Relaxed crystal structures

Ti3Tc2Sn (P-3m1), relaxed in r2SCAN:
{"group": "P-3m1", "cell": {"a": 4.466, "c": 5.552}, "sites": [["Ti", "1a", 0, 0, 0], ["Ti", "2d", "1/3", "2/3", 0.2991], ["Sn", "1b", 0, 0, 0.5], ["Tc", "2d", "1/3", "2/3", 0.83]]}

Ti3Tc2Sn (P-3m1), relaxed in PBEsol:
{"group": "P-3m1", "cell": {"a": 4.432, "c": 5.512}, "sites": [["Ti", "1a", 0, 0, 0], ["Ti", "2d", "1/3", "2/3", 0.2988], ["Sn", "1b", 0, 0, 0.5], ["Tc", "2d", "1/3", "2/3", 0.8308]]}
